Relaxed structures: Fm-3m CaS(100) on P63/mmc CuScO2(11-20)

4 cells of CaS(100) on 1 of CuScO2(11-20), with [001] along [1-100]; the film is strained by +0.1% and −2.1% in the plane and +0.6% along its normal. The learned potential PET-MAD placed the film on the substrate, for up to three pairs of terminations. DFT then relaxed up to 6 Å on each side of the interface, with the rest of the substrate held and the rest of the film rigid, and the same atoms of each slab alone.

The interface (28 Ca, 24 Cu, 48 O, 28 S and 24 Sc atoms), relaxed in r2SCAN+rVV10:
152
Lattice="5.5636 0 0 0 11.3781 0 0 0 50.4" pbc="T T F"
O 1.075 1.029 6.642
O 4.488 6.72 6.645
O 1.072 4.646 6.651
O 4.487 10.335 6.651
Cu 1.067 2.837 6.782
Sc 2.779 5.684 6.761
Cu 4.499 8.527 6.785
Sc 2.78 11.372 6.761
Sc 5.561 5.685 8.075
Sc 5.562 11.375 8.073
O 3.709 1.027 8.19
Cu 3.661 2.841 8.244
O 3.707 4.657 8.195
O 1.852 6.717 8.192
Cu 1.897 8.531 8.245
O 1.853 10.347 8.196
Sc 2.781 0.001 9.831
O 0.929 1.013 9.78
Cu 0.94 2.843 9.761
O 0.928 4.675 9.783
Sc 2.781 5.688 9.831
O 4.634 6.702 9.781
Cu 4.628 8.533 9.76
O 4.635 10.365 9.781
Sc 0 0 11.375
O 3.709 1.02 11.375
Cu 3.709 2.845 11.375
O 3.709 4.669 11.375
Sc 0 5.689 11.375
O 1.855 6.709 11.375
Cu 1.855 8.534 11.375
O 1.855 10.358 11.375
Sc 2.782 0 12.981
O 0.927 1.02 12.981
Cu 0.927 2.845 12.981
O 0.927 4.669 12.981
Sc 2.782 5.689 12.981
O 4.636 6.709 12.981
Cu 4.636 8.534 12.981
O 4.636 10.358 12.981
Sc 0 0 14.587
O 3.709 1.02 14.587
Cu 3.709 2.845 14.587
O 3.709 4.669 14.587
Sc 0 5.689 14.587
O 1.855 6.709 14.587
Cu 1.855 8.534 14.587
O 1.855 10.358 14.587
Sc 2.782 0 16.193
O 0.927 1.02 16.193
Cu 0.927 2.845 16.193
O 0.927 4.669 16.193
Sc 2.782 5.689 16.193
O 4.636 6.709 16.193
Cu 4.636 8.534 16.193
O 4.636 10.358 16.193
Sc 0 0 17.799
O 3.709 1.02 17.799
Cu 3.709 2.845 17.799
O 3.709 4.669 17.799
Sc 0 5.689 17.799
O 1.855 6.709 17.799
Cu 1.855 8.534 17.799
O 1.855 10.358 17.799
Sc 2.782 -0.001 19.411
O 0.928 1.023 19.397
Cu 0.922 2.844 19.394
O 0.928 4.665 19.396
Sc 2.782 5.689 19.411
O 4.636 6.712 19.397
Cu 4.643 8.533 19.394
O 4.636 10.354 19.396
O 3.717 1.017 21.002
Cu 3.729 2.843 21.024
O 3.717 4.669 21.001
Sc 0 5.688 20.963
O 1.848 6.706 21.002
Cu 1.837 8.532 21.026
O 1.848 10.358 21.001
Sc 0.001 11.377 20.963
O 0.921 1.034 22.595
Cu 0.878 2.842 22.559
O 0.92 4.65 22.594
O 4.644 6.723 22.595
Cu 4.687 8.531 22.559
O 4.645 10.339 22.593
Sc 2.783 5.686 22.659
Sc 2.783 11.376 22.659
Sc 0.001 5.685 24.069
Sc 0.002 11.374 24.069
O 3.777 0.991 24.161
Cu 3.73 2.841 24.166
O 3.776 4.692 24.16
O 1.789 6.68 24.16
Cu 1.837 8.53 24.163
O 1.791 10.38 24.159
Ca 2.784 5.684 26.225
Ca 2.784 11.373 26.226
S 0.003 5.683 26.648
S 0.003 11.373 26.648
S 2.656 2.84 26.656
S 2.914 8.528 26.655
Ca 5.468 2.839 26.793
Ca 0.103 8.528 26.792
S 2.785 5.683 29.448
S 2.785 11.372 29.448
Ca 2.751 2.839 29.472
S 5.533 2.839 29.513
Ca 0.004 5.683 29.512
S 0.038 8.528 29.513
Ca 2.82 8.528 29.471
Ca 0.004 11.372 29.512
Ca 0.004 2.839 32.331
S 2.786 2.839 32.331
S 0.004 5.683 32.331
Ca 2.786 5.683 32.331
Ca 0.004 8.528 32.331
S 2.786 8.528 32.331
S 0.004 11.372 32.331
Ca 2.786 11.372 32.331
S 0.004 2.839 35.19
Ca 2.786 2.839 35.19
Ca 0.004 5.683 35.19
S 2.786 5.683 35.19
S 0.004 8.528 35.19
Ca 2.786 8.528 35.19
Ca 0.004 11.372 35.19
S 2.786 11.372 35.19
Ca 0.004 2.839 38.05
S 2.786 2.839 38.05
S 0.004 5.683 38.05
Ca 2.786 5.683 38.05
Ca 0.004 8.528 38.05
S 2.786 8.528 38.05
S 0.004 11.372 38.05
Ca 2.786 11.372 38.05
S 0.005 2.839 40.881
Ca 2.788 2.838 40.916
Ca 0.006 5.683 40.916
S 2.787 5.683 40.881
S 0.005 8.528 40.881
Ca 2.788 8.527 40.916
Ca 0.006 11.372 40.916
S 2.787 11.372 40.881
Ca 0.008 2.837 43.685
Ca 2.79 5.682 43.685
Ca 0.008 8.526 43.685
Ca 2.79 11.371 43.685
S 2.79 2.839 43.767
S 0.008 5.683 43.767
S 2.79 8.528 43.767
S 0.008 11.372 43.767

The strained slab of Fm-3m CaS(100) alone (28 Ca and 28 S atoms), relaxed in r2SCAN+rVV10:
56
Lattice="5.5636 0 0 0 11.3781 0 0 0 30.24" pbc="T T F"
S 2.789 2.836 6.541
S 0.007 5.681 6.541
S 2.789 8.525 6.541
S 0.007 11.37 6.541
Ca 0.007 2.836 6.636
Ca 2.788 5.681 6.636
Ca 0.007 8.525 6.636
Ca 2.789 11.37 6.636
S 0.006 2.837 9.424
Ca 2.788 2.836 9.402
Ca 0.006 5.681 9.402
S 2.788 5.681 9.424
S 0.006 8.526 9.424
Ca 2.788 8.525 9.402
Ca 0.006 11.37 9.402
S 2.788 11.37 9.424
Ca 0.005 2.837 12.261
S 2.787 2.837 12.261
S 0.005 5.682 12.261
Ca 2.787 5.682 12.261
Ca 0.005 8.526 12.261
S 2.787 8.526 12.261
S 0.005 11.371 12.261
Ca 2.787 11.371 12.261
S 0.005 2.837 15.12
Ca 2.787 2.837 15.12
Ca 0.005 5.682 15.12
S 2.787 5.682 15.12
S 0.005 8.526 15.12
Ca 2.787 8.526 15.12
Ca 0.005 11.371 15.12
S 2.787 11.371 15.12
Ca 0.005 2.837 17.98
S 2.787 2.837 17.98
S 0.005 5.682 17.98
Ca 2.787 5.682 17.98
Ca 0.005 8.526 17.98
S 2.787 8.526 17.98
S 0.005 11.371 17.98
Ca 2.787 11.371 17.98
S 0.007 2.837 20.811
Ca 2.789 2.837 20.846
Ca 0.007 5.681 20.846
S 2.788 5.682 20.811
S 0.007 8.526 20.811
Ca 2.789 8.526 20.846
Ca 0.007 11.371 20.846
S 2.788 11.371 20.811
Ca 0.009 2.836 23.614
Ca 2.791 5.68 23.614
Ca 0.009 8.525 23.614
Ca 2.791 11.369 23.614
S 2.791 2.837 23.697
S 0.009 5.682 23.697
S 2.791 8.526 23.697
S 0.009 11.371 23.697
